Relaxed structures: P63mc AlN(10-10) on C2/c LuNbO4(110)

4 cells of AlN(10-10) on 2 of LuNbO4(110), with [0001] along [001]; the film is strained by +1.3% and −4.5% in the plane and +1.1% along its normal. The learned potential PET-MAD placed the film on the substrate, for up to three pairs of terminations. DFT then relaxed up to 6 Å on each side of the interface, with the rest of the substrate held and the rest of the film rigid, and the same atoms of each slab alone.

The interface (56 Al, 16 Lu, 56 N, 16 Nb and 64 O atoms), relaxed in r2SCAN+rVV10:
208
Lattice="5.0189 0 0 0.3461 11.8842 0 0 0 50.4" pbc="T T F"
O 1.522 5.854 6.93
O 4.204 11.796 6.93
O 0.983 2.188 7.547
Lu 0.125 4.217 7.463
O 3.666 8.131 7.547
Lu 2.808 10.159 7.463
O 3.564 2.716 7.865
O 1.228 8.658 7.865
Nb 4.792 0.863 8.195
Nb 2.455 6.805 8.195
O 3.803 5.486 8.549
O 1.466 11.428 8.549
O 1.181 4.271 9.22
O 3.864 10.213 9.22
Nb 2.381 2.808 9.352
Nb 5.064 8.75 9.352
O 3.664 0.989 9.791
O 1.328 6.932 9.791
O 1.192 1.604 10.241
O 3.875 7.546 10.241
O 3.528 3.544 10.619
Lu 4.799 5.479 10.635
O 1.192 9.486 10.619
Lu 2.462 11.421 10.635
Lu 4.652 1.994 11.814
O 0.883 3.907 11.83
Lu 2.316 7.936 11.814
O 3.565 9.849 11.83
O 3.267 5.833 12.248
O 0.93 11.775 12.248
O 3.094 0.505 12.543
O 0.757 6.447 12.543
Nb 2.12 4.52 13.049
Nb 4.802 10.462 13.049
O 3.331 3.146 13.351
O 0.995 9.088 13.351
O 0.736 2.074 13.767
O 3.418 8.016 13.767
Nb 1.947 0.7 14.069
Nb 4.629 6.642 14.069
O 0.973 4.714 14.575
O 3.655 10.656 14.575
O 3.482 5.328 14.87
O 1.146 11.27 14.87
O 3.158 1.321 15.332
Lu 4.456 3.226 15.284
O 0.822 7.264 15.332
Lu 2.12 9.168 15.284
O 0.562 1.666 16.429
O 3.245 7.608 16.429
Lu 1.947 5.703 16.476
Lu 4.629 11.645 16.476
O 2.921 3.601 16.89
O 0.584 9.543 16.89
O 0.411 4.215 17.185
O 3.094 10.157 17.185
Nb 1.774 2.287 17.691
Nb 4.456 8.23 17.691
O 2.985 0.913 17.993
O 0.649 6.855 17.993
O 3.072 5.784 18.409
O 0.736 11.726 18.409
Nb 4.283 4.409 18.711
Nb 1.947 10.351 18.711
O 0.627 2.482 19.217
O 3.309 8.424 19.217
O 3.111 3.125 19.517
O 0.832 9.011 19.467
Lu 4.119 1.03 19.929
O 0.5 5.02 19.932
Lu 1.763 6.91 19.928
O 3.117 10.959 20.067
O 0.599 11.269 20.899
Lu 1.542 3.482 21.13
Lu 4.399 9.392 21.113
O 2.794 5.453 21.313
O 5.126 7.299 21.299
O 2.528 1.354 21.528
O 4.845 2.244 21.738
O 2.847 7.985 22.133
Nb 1.995 11.67 22.094
Nb 4.12 6.176 22.438
O 0.153 4.671 22.576
O 3.479 10.672 22.663
O 0.944 9.675 22.973
O 2.356 3.315 23.162
Nb 3.845 2.163 23.334
O 0.615 0.493 23.439
O 0.745 6.913 23.803
Nb 1.95 8.3 23.773
O 3.273 6.093 24.32
Lu 1.228 4.732 24.442
O 3.311 0.71 24.545
Lu 4.945 10.823 24.471
O 3.595 8.992 24.638
O 4.329 3.262 24.769
N 1.317 9.154 26.07
N 1.043 0.189 26.242
Al 3.236 6.194 26.225
Al 2.843 0.404 26.28
N 1.459 3.289 26.271
Al 3.294 3.255 26.339
N 1.394 6.112 26.309
Al 3.175 9.146 26.338
N 3.933 10.691 27.04
Al 0.621 1.765 27.067
Al 0.737 7.646 27.062
N 3.751 1.736 27.22
N 3.923 4.75 27.205
N 3.868 7.667 27.168
Al 0.837 10.64 27.184
Al 0.792 4.698 27.282
N 1.223 1.735 28.919
N 1.371 7.686 28.896
N 1.466 10.625 28.939
Al 3.36 10.674 28.925
Al 3.112 1.761 28.97
N 1.352 4.703 29.034
Al 3.233 4.727 28.976
Al 3.265 7.675 28.95
N 3.681 0.241 29.886
Al 0.561 0.268 29.863
Al 0.662 3.213 29.892
N 3.791 3.222 29.909
Al 0.741 6.22 29.884
N 3.868 6.207 29.908
Al 0.809 9.158 29.877
N 3.93 9.172 29.869
N 1.175 0.249 31.658
Al 3.068 0.261 31.673
N 1.261 3.22 31.658
Al 3.154 3.232 31.673
N 1.348 6.191 31.658
Al 3.241 6.203 31.673
N 1.434 9.162 31.658
Al 3.327 9.174 31.673
Al 0.601 1.746 32.598
N 3.727 1.736 32.613
Al 0.688 4.717 32.598
N 3.813 4.707 32.613
Al 0.774 7.688 32.598
N 3.9 7.678 32.613
N 3.986 10.649 32.613
Al 0.861 10.659 32.598
N 1.218 1.735 34.373
Al 3.111 1.747 34.388
N 1.305 4.706 34.373
Al 3.198 4.718 34.388
N 1.391 7.677 34.373
Al 3.284 7.689 34.388
N 1.478 10.648 34.373
Al 3.371 10.66 34.388
Al 0.558 0.26 35.313
N 3.684 0.251 35.328
Al 0.644 3.231 35.313
N 3.77 3.221 35.328
Al 0.731 6.202 35.313
N 3.857 6.193 35.328
Al 0.818 9.173 35.313
N 3.943 9.164 35.328
N 1.175 0.249 37.089
Al 3.068 0.261 37.104
N 1.261 3.22 37.089
Al 3.154 3.232 37.104
N 1.348 6.191 37.089
Al 3.241 6.203 37.104
N 1.434 9.162 37.089
Al 3.327 9.174 37.104
Al 0.601 1.746 38.029
N 3.727 1.736 38.044
Al 0.688 4.717 38.029
N 3.813 4.707 38.044
Al 0.774 7.688 38.029
N 3.9 7.678 38.044
N 3.986 10.649 38.044
Al 0.861 10.659 38.029
N 1.225 1.734 39.805
Al 3.122 1.746 39.826
N 1.312 4.705 39.805
Al 3.208 4.717 39.826
N 1.398 7.676 39.805
Al 3.295 7.688 39.826
N 1.485 10.647 39.805
Al 3.381 10.659 39.826
Al 0.543 0.261 40.702
Al 0.63 3.232 40.702
Al 0.716 6.203 40.702
Al 0.803 9.174 40.702
N 3.684 0.249 40.755
N 3.771 3.22 40.755
N 3.857 6.191 40.755
N 3.944 9.162 40.755
N 1.205 0.243 42.529
N 1.291 3.214 42.529
N 1.378 6.185 42.529
N 1.464 9.156 42.529
Al 3.098 0.26 42.613
Al 3.184 3.23 42.613
Al 3.271 6.202 42.613
Al 3.357 9.173 42.613
Al 0.47 1.747 43.217
Al 0.557 4.718 43.217
Al 0.643 7.689 43.217
Al 0.73 10.66 43.217
N 3.751 1.73 43.436
N 3.838 4.701 43.436
N 3.925 7.672 43.436
N 4.011 10.643 43.436

The strained slab of P63mc AlN(10-10) alone (56 Al and 56 N atoms), relaxed in r2SCAN+rVV10:
112
Lattice="5.0189 0 0 0.3461 11.8842 0 0 0 30.24" pbc="T T F"
N 1.191 0.246 6.518
N 1.277 3.217 6.518
N 1.364 6.189 6.518
N 1.45 9.16 6.518
Al 2.926 0.261 6.746
Al 3.013 3.232 6.746
Al 3.1 6.203 6.746
Al 3.186 9.174 6.746
Al 0.625 1.746 7.343
Al 0.711 4.718 7.343
Al 0.798 7.689 7.343
Al 0.884 10.66 7.343
N 3.751 1.728 7.439
N 3.837 4.699 7.439
N 3.924 7.67 7.439
N 4.011 10.642 7.439
N 1.213 1.734 9.205
N 1.3 4.705 9.205
N 1.386 7.676 9.205
N 1.472 10.647 9.205
Al 3.093 1.745 9.258
Al 3.18 4.716 9.258
Al 3.267 7.687 9.258
Al 3.353 10.658 9.258
Al 0.565 0.26 10.136
Al 0.651 3.231 10.136
Al 0.738 6.202 10.136
Al 0.825 9.173 10.136
N 3.684 0.247 10.165
N 3.771 3.218 10.165
N 3.858 6.189 10.165
N 3.944 9.16 10.165
N 1.169 0.248 11.927
Al 3.062 0.26 11.942
N 1.256 3.219 11.927
Al 3.149 3.231 11.942
N 1.343 6.19 11.927
Al 3.236 6.202 11.942
N 1.429 9.161 11.927
Al 3.322 9.173 11.942
Al 0.596 1.744 12.867
N 3.721 1.735 12.882
Al 0.682 4.715 12.867
N 3.808 4.706 12.882
Al 0.769 7.686 12.867
N 3.895 7.677 12.882
N 3.981 10.648 12.882
Al 0.855 10.658 12.867
N 1.213 1.733 14.643
N 1.299 4.705 14.643
N 1.386 7.675 14.643
N 1.472 10.647 14.643
Al 3.106 1.745 14.658
Al 3.192 4.716 14.658
Al 3.279 7.688 14.658
Al 3.365 10.659 14.658
N 3.678 0.249 15.598
Al 0.552 0.259 15.583
Al 0.639 3.23 15.583
N 3.765 3.22 15.598
Al 0.726 6.201 15.583
N 3.851 6.191 15.598
Al 0.812 9.172 15.583
N 3.938 9.162 15.598
N 1.169 0.248 17.358
Al 3.062 0.26 17.373
N 1.256 3.219 17.358
Al 3.149 3.231 17.373
N 1.343 6.19 17.358
Al 3.236 6.202 17.373
N 1.429 9.161 17.358
Al 3.322 9.173 17.373
Al 0.596 1.744 18.298
N 3.721 1.735 18.313
Al 0.682 4.715 18.298
N 3.808 4.706 18.313
Al 0.769 7.686 18.298
N 3.895 7.677 18.313
N 3.981 10.648 18.313
Al 0.855 10.658 18.298
N 1.22 1.733 20.075
Al 3.116 1.744 20.095
N 1.306 4.704 20.075
Al 3.203 4.715 20.095
N 1.393 7.675 20.075
Al 3.289 7.686 20.095
N 1.479 10.646 20.075
Al 3.376 10.658 20.095
N 3.679 0.247 21.024
Al 0.538 0.259 20.972
Al 0.624 3.23 20.972
N 3.765 3.218 21.024
Al 0.711 6.202 20.972
N 3.852 6.189 21.024
Al 0.797 9.173 20.972
N 3.938 9.161 21.024
N 1.199 0.242 22.798
N 1.286 3.213 22.798
N 1.373 6.184 22.798
N 1.459 9.155 22.798
Al 3.092 0.258 22.882
Al 3.179 3.229 22.882
Al 3.265 6.2 22.882
Al 3.352 9.171 22.882
Al 0.465 1.746 23.487
Al 0.551 4.717 23.487
Al 0.638 7.688 23.487
Al 0.724 10.659 23.487
N 3.746 1.729 23.705
N 3.833 4.7 23.705
N 3.919 7.671 23.705
N 4.006 10.642 23.705
